Relaxed structures: Fm-3m Cu(100) on Fm-3m Ir(100)

9 cells of Cu(100) on 8 of Ir(100), with [01-1] along [001]; the film is strained by +1.2% and +1.2% in the plane and −1.8% along its normal. The learned potential PET-MAD placed the film on the substrate, for up to three pairs of terminations. DFT then relaxed up to 6 Å on each side of the interface, with the rest of the substrate held and the rest of the film rigid, and the same atoms of each slab alone.

The interface (Cu63Ir56), relaxed in r2SCAN+rVV10:
119
Lattice="5.4201 5.4201 0 -5.4201 5.4201 0 0 0 38.4" pbc="T T F"
Ir -2.705 2.704 7.271
Ir 0.005 2.704 7.271
Ir -5.415 5.414 7.271
Ir -2.705 5.414 7.271
Ir 0.005 5.414 7.271
Ir 2.715 5.414 7.271
Ir -2.705 8.124 7.271
Ir 0.005 8.124 7.271
Ir -1.352 1.351 9.096
Ir -4.062 4.062 9.096
Ir -1.352 4.062 9.096
Ir 1.358 4.062 9.096
Ir -4.062 6.772 9.096
Ir -1.352 6.772 9.096
Ir 1.358 6.772 9.096
Ir -1.352 9.482 9.096
Ir -2.709 2.709 11.024
Ir 0.001 2.709 11.024
Ir -5.419 5.419 11.024
Ir -2.709 5.419 11.024
Ir 0.001 5.419 11.024
Ir 2.711 5.419 11.024
Ir -2.709 8.129 11.024
Ir 0.001 8.129 11.024
Ir -1.355 1.355 12.955
Ir 1.355 1.355 12.955
Ir -4.065 4.065 12.955
Ir -1.355 4.065 12.955
Ir 1.355 4.065 12.955
Ir 4.065 4.065 12.955
Ir -1.355 6.775 12.955
Ir 1.355 6.775 12.955
Ir 2.711 5.42 14.825
Ir -2.71 2.716 14.858
Ir 0 2.71 14.871
Ir -5.414 5.42 14.86
Ir -2.71 5.42 14.882
Ir -0.005 5.42 14.857
Ir -2.71 8.124 14.858
Ir 0 8.13 14.871
Ir -4.056 4.074 16.832
Ir -1.363 4.074 16.83
Ir 1.364 4.074 16.785
Ir 4.057 4.074 16.789
Ir -4.056 6.766 16.832
Ir -1.363 6.766 16.831
Ir 1.364 6.766 16.784
Ir 4.056 6.766 16.788
Ir 0.001 2.711 18.593
Ir 2.711 2.743 18.64
Ir 0.033 5.42 18.636
Ir 2.707 5.421 18.61
Ir 5.388 5.42 18.644
Ir 0.001 8.129 18.593
Ir 2.711 8.098 18.639
Ir -2.707 5.42 18.77
Cu -0.965 1.723 20.67
Cu 1.018 3.707 20.653
Cu 1.02 7.129 20.651
Cu -0.964 9.114 20.671
Cu -2.684 3.674 20.863
Cu -4.434 5.418 20.861
Cu -0.944 5.418 20.864
Cu -2.685 7.164 20.862
Cu 2.748 5.417 21.019
Cu 0.896 1.841 22.511
Cu -0.843 3.579 22.512
Cu -0.843 7.257 22.512
Cu 0.896 8.996 22.511
Cu 2.735 3.569 22.563
Cu -2.687 5.419 22.616
Cu 0.89 5.419 22.559
Cu 4.588 5.418 22.567
Cu 2.735 7.267 22.563
Cu -0.875 1.807 24.288
Cu -2.684 3.611 24.283
Cu 0.928 3.611 24.289
Cu -4.491 5.418 24.285
Cu -0.875 5.418 24.282
Cu 2.737 5.418 24.26
Cu -2.684 7.226 24.284
Cu 0.929 7.226 24.289
Cu -0.875 9.029 24.288
Cu 0.93 1.805 26.032
Cu -0.877 3.612 26.032
Cu 2.737 3.612 26.032
Cu -2.683 5.418 26.032
Cu 0.93 5.418 26.032
Cu 4.543 5.418 26.032
Cu -0.877 7.225 26.032
Cu 2.737 7.225 26.032
Cu 0.93 9.032 26.032
Cu -0.877 1.806 27.753
Cu -2.684 3.612 27.753
Cu 0.929 3.612 27.753
Cu -4.491 5.419 27.753
Cu -0.877 5.419 27.753
Cu 2.736 5.419 27.753
Cu -2.684 7.226 27.753
Cu 0.93 7.226 27.753
Cu -0.877 9.033 27.753
Cu 0.927 1.804 29.503
Cu -0.879 3.611 29.503
Cu 2.734 3.611 29.503
Cu -2.686 5.418 29.503
Cu 0.927 5.418 29.503
Cu 4.541 5.418 29.503
Cu -0.879 7.224 29.503
Cu 2.734 7.224 29.503
Cu 0.927 9.031 29.503
Cu -0.88 1.804 31.189
Cu -2.687 3.61 31.189
Cu 0.927 3.61 31.189
Cu -4.493 5.417 31.189
Cu -0.88 5.417 31.189
Cu 2.733 5.417 31.189
Cu -2.687 7.224 31.189
Cu 0.927 7.224 31.189
Cu -0.88 9.03 31.189

The strained slab of Fm-3m Cu(100) alone (Cu63), relaxed in r2SCAN+rVV10:
63
Lattice="5.4201 5.4201 0 -5.4201 5.4201 0 0 0 24" pbc="T T F"
Cu -0.874 1.804 6.779
Cu -2.681 3.611 6.779
Cu 0.933 3.611 6.779
Cu -4.487 5.417 6.779
Cu -0.875 5.418 6.779
Cu 2.74 5.417 6.779
Cu -2.681 7.224 6.779
Cu 0.933 7.223 6.779
Cu -0.873 9.03 6.779
Cu 0.933 1.804 8.477
Cu -0.874 3.611 8.477
Cu 2.74 3.611 8.477
Cu -2.681 5.418 8.477
Cu 0.933 5.417 8.477
Cu 4.547 5.417 8.477
Cu -0.873 7.224 8.477
Cu 2.74 7.224 8.477
Cu 0.933 9.031 8.477
Cu -0.873 1.804 10.233
Cu -2.68 3.611 10.233
Cu 0.933 3.611 10.233
Cu -4.487 5.418 10.233
Cu -0.873 5.418 10.233
Cu 2.74 5.418 10.233
Cu -2.68 7.224 10.233
Cu 0.934 7.224 10.233
Cu -0.873 9.031 10.233
Cu 0.934 1.804 12.002
Cu -0.873 3.611 12.002
Cu 2.741 3.611 12.002
Cu -2.68 5.418 12.002
Cu 0.934 5.418 12.002
Cu 4.547 5.418 12.002
Cu -0.873 7.224 12.002
Cu 2.741 7.224 12.002
Cu 0.934 9.031 12.002
Cu -0.873 1.805 13.722
Cu -2.68 3.612 13.722
Cu 0.933 3.612 13.722
Cu -4.487 5.418 13.722
Cu -0.873 5.418 13.722
Cu 2.74 5.418 13.722
Cu -2.68 7.225 13.722
Cu 0.933 7.225 13.722
Cu -0.873 9.032 13.722
Cu 0.931 1.803 15.472
Cu -0.876 3.61 15.472
Cu 2.738 3.61 15.472
Cu -2.682 5.417 15.472
Cu 0.931 5.417 15.472
Cu 4.544 5.417 15.472
Cu -0.876 7.223 15.472
Cu 2.738 7.223 15.472
Cu 0.931 9.03 15.472
Cu -0.876 1.803 17.159
Cu -2.683 3.61 17.159
Cu 0.93 3.61 17.159
Cu -4.49 5.416 17.159
Cu -0.876 5.416 17.159
Cu 2.737 5.416 17.159
Cu -2.683 7.223 17.159
Cu 0.931 7.223 17.159
Cu -0.876 9.03 17.159
